Relaxed structures: R-3m PdCoO2(01-12) on P63/mmc Tm(0001)

5 cells of PdCoO2(01-12) on 8 of Tm(0001), with [01-1-1] along [1-100]; the film is strained by +0.8% and +0.2% in the plane and −0.3% along its normal. The learned potential PET-MAD placed the film on the substrate, for up to three pairs of terminations. DFT then relaxed up to 6 Å on each side of the interface, with the rest of the substrate held and the rest of the film rigid, and the same atoms of each slab alone.

The interface (25 Co, 50 O, 25 Pd and 40 Tm atoms), relaxed in r2SCAN+rVV10:
140
Lattice="0 6.1451 0 -14.1915 0 0 0 0 38.4" pbc="T T F"
Tm -12.417 1.011 7.348
Tm -8.869 1.011 7.348
Tm -5.321 1.011 7.348
Tm -1.773 1.011 7.348
Tm -10.643 4.083 7.348
Tm -7.095 4.083 7.348
Tm -3.547 4.083 7.348
Tm 0.001 4.083 7.348
Tm -10.643 2.046 10.134
Tm -7.095 2.046 10.134
Tm -3.547 2.046 10.134
Tm 0.001 2.046 10.134
Tm -12.417 5.118 10.134
Tm -8.869 5.118 10.134
Tm -5.321 5.118 10.134
Tm -1.773 5.118 10.134
Tm -12.418 1.024 13.033
Tm -8.87 1.024 13.033
Tm -5.322 1.024 13.033
Tm -1.774 1.024 13.033
Tm -10.644 4.097 13.033
Tm -7.096 4.097 13.033
Tm -3.548 4.097 13.033
Tm 0 4.097 13.033
Tm -12.387 5.113 15.688
Tm -8.87 5.082 15.66
Tm -5.353 5.113 15.689
Tm -10.642 1.992 15.819
Tm -7.098 1.992 15.819
Tm -1.774 5.186 15.809
Tm -14.184 2.054 15.879
Tm -3.556 2.054 15.879
Tm -10.497 4.117 18.567
Tm -7.244 4.117 18.567
Tm -13.921 4.341 18.618
Tm -3.818 4.341 18.617
Tm -8.87 0.983 18.912
Tm -12.196 1.038 19.009
Tm -5.544 1.038 19.009
Tm -1.773 1.29 19.099
O -11.912 4.867 19.934
O -8.87 4.889 19.855
O -5.829 4.867 19.935
O -3.161 4.595 20.514
O -0.389 4.595 20.513
Co -10.364 5.902 20.657
Co -7.377 5.902 20.657
Pd -8.87 2.94 20.784
Pd -11.763 2.933 20.851
Pd -5.978 2.932 20.851
Co -1.775 5.71 20.888
Co -13.243 5.838 20.852
Co -4.498 5.837 20.853
Pd -3.186 2.687 21.018
Pd -0.364 2.687 21.018
O -8.871 0.848 21.228
O -11.762 0.856 21.294
O -5.979 0.855 21.294
O -3.125 0.747 21.459
O -0.426 0.747 21.459
O -10.289 5.336 22.669
O -7.451 5.336 22.669
O -13.106 5.312 22.792
O -4.635 5.312 22.792
O -1.775 5.289 22.87
Co -11.701 0.322 23.218
Co -8.87 0.324 23.178
Co -6.04 0.323 23.218
Co -3.193 0.29 23.287
Co -0.357 0.291 23.286
Pd -13.101 3.407 23.314
Pd -10.278 3.431 23.25
Pd -7.463 3.431 23.25
Pd -4.641 3.407 23.314
Pd -1.775 3.384 23.343
O -10.281 1.479 23.735
O -7.459 1.48 23.735
O -1.775 1.442 23.78
O -13.122 1.46 23.761
O -4.618 1.461 23.761
O -11.701 5.992 25.049
O -8.871 5.992 25.028
O -6.041 5.992 25.049
O -3.201 5.989 25.1
O -0.349 5.989 25.1
Co -13.128 0.989 25.583
Co -10.29 0.989 25.583
Co -7.451 0.989 25.583
Co -4.613 0.989 25.583
Co -1.775 0.989 25.583
Pd -11.709 4.061 25.583
Pd -8.871 4.061 25.583
Pd -6.032 4.061 25.583
Pd -3.194 4.061 25.583
Pd -0.356 4.061 25.583
O -11.708 2.127 26.102
O -8.869 2.127 26.102
O -6.031 2.127 26.102
O -3.193 2.127 26.102
O -0.354 2.127 26.102
O -13.127 0.51 27.407
O -10.289 0.51 27.407
O -7.451 0.51 27.407
O -4.612 0.51 27.407
O -1.774 0.51 27.407
Co -11.709 1.648 27.936
Co -8.871 1.648 27.936
Co -6.032 1.648 27.936
Co -3.194 1.648 27.936
Co -0.356 1.648 27.936
Pd -13.127 4.723 27.906
Pd -10.289 4.723 27.906
Pd -7.45 4.723 27.906
Pd -4.612 4.723 27.906
Pd -1.774 4.723 27.906
O -13.127 2.787 28.429
O -10.289 2.787 28.429
O -7.451 2.787 28.429
O -4.612 2.787 28.429
O -1.774 2.787 28.429
O -11.707 1.205 29.799
O -8.869 1.205 29.799
O -6.03 1.205 29.799
O -3.192 1.205 29.799
O -0.354 1.205 29.799
Co -13.127 2.43 30.231
Co -10.289 2.43 30.231
Co -7.45 2.43 30.231
Co -4.612 2.43 30.231
Co -1.774 2.43 30.231
Pd -11.707 5.36 30.201
Pd -8.868 5.36 30.201
Pd -6.03 5.36 30.201
Pd -3.192 5.36 30.201
Pd -0.353 5.36 30.201
O -11.708 3.472 30.762
O -8.87 3.472 30.762
O -6.032 3.472 30.762
O -3.194 3.472 30.762
O -0.355 3.472 30.762

The strained slab of R-3m PdCoO2(01-12) alone (25 Co, 50 O and 25 Pd atoms), relaxed in r2SCAN+rVV10:
100
Lattice="0 6.1451 0 -14.1915 0 0 0 0 24" pbc="T T F"
O -11.71 4.662 6.835
O -8.872 4.662 6.834
O -6.033 4.662 6.834
O -3.195 4.662 6.835
O -0.357 4.662 6.835
Pd -11.71 2.775 7.387
Pd -8.872 2.775 7.387
Pd -6.034 2.776 7.387
Pd -3.195 2.775 7.387
Pd -0.357 2.775 7.387
Co -13.129 5.716 7.357
Co -10.291 5.715 7.357
Co -7.453 5.715 7.357
Co -4.614 5.715 7.357
Co -1.776 5.716 7.357
O -11.71 0.791 7.808
O -8.872 0.791 7.808
O -6.034 0.791 7.808
O -3.195 0.791 7.808
O -0.357 0.791 7.808
O -13.129 5.343 9.159
O -10.291 5.343 9.16
O -7.453 5.343 9.16
O -4.614 5.343 9.16
O -1.776 5.343 9.16
Co -11.71 0.344 9.649
Co -8.872 0.343 9.649
Co -6.034 0.343 9.649
Co -3.195 0.344 9.649
Co -0.357 0.343 9.649
Pd -13.129 3.414 9.675
Pd -10.291 3.414 9.675
Pd -7.453 3.414 9.675
Pd -4.614 3.414 9.675
Pd -1.776 3.414 9.675
O -13.13 1.485 10.174
O -10.291 1.485 10.174
O -7.453 1.485 10.174
O -4.615 1.485 10.174
O -1.776 1.485 10.174
O -11.711 6.009 11.486
O -8.872 6.009 11.486
O -6.034 6.009 11.486
O -3.196 6.009 11.486
O -0.357 6.009 11.486
Co -13.13 1.007 12.001
Co -10.291 1.007 12.001
Co -7.453 1.007 12.001
Co -4.615 1.007 12.001
Co -1.776 1.007 12.001
Pd -11.71 4.079 12.001
Pd -8.872 4.079 12.001
Pd -6.034 4.079 12.001
Pd -3.196 4.079 12.001
Pd -0.357 4.079 12.001
O -11.709 2.145 12.52
O -8.871 2.145 12.52
O -6.033 2.145 12.52
O -3.194 2.145 12.52
O -0.356 2.145 12.52
O -13.129 0.528 13.825
O -10.29 0.528 13.825
O -7.452 0.528 13.825
O -4.614 0.528 13.825
O -1.776 0.528 13.825
Pd -13.128 4.741 14.323
Pd -10.29 4.741 14.323
Pd -7.452 4.741 14.323
Pd -4.614 4.741 14.323
Pd -1.775 4.741 14.323
Co -11.71 1.665 14.353
Co -8.872 1.665 14.353
Co -6.034 1.665 14.353
Co -3.196 1.665 14.353
Co -0.357 1.665 14.353
O -13.129 2.805 14.846
O -10.291 2.805 14.846
O -7.452 2.805 14.846
O -4.614 2.805 14.846
O -1.776 2.805 14.846
O -11.709 1.223 16.217
O -8.87 1.223 16.217
O -6.032 1.223 16.217
O -3.194 1.223 16.217
O -0.355 1.223 16.217
Co -13.128 2.447 16.648
Co -10.29 2.447 16.648
Co -7.452 2.447 16.648
Co -4.614 2.447 16.648
Co -1.775 2.447 16.648
Pd -11.708 5.378 16.619
Pd -8.87 5.378 16.619
Pd -6.032 5.378 16.619
Pd -3.193 5.378 16.619
Pd -0.355 5.378 16.619
O -11.71 3.49 17.179
O -8.872 3.49 17.179
O -6.033 3.49 17.179
O -3.195 3.49 17.179
O -0.357 3.49 17.179
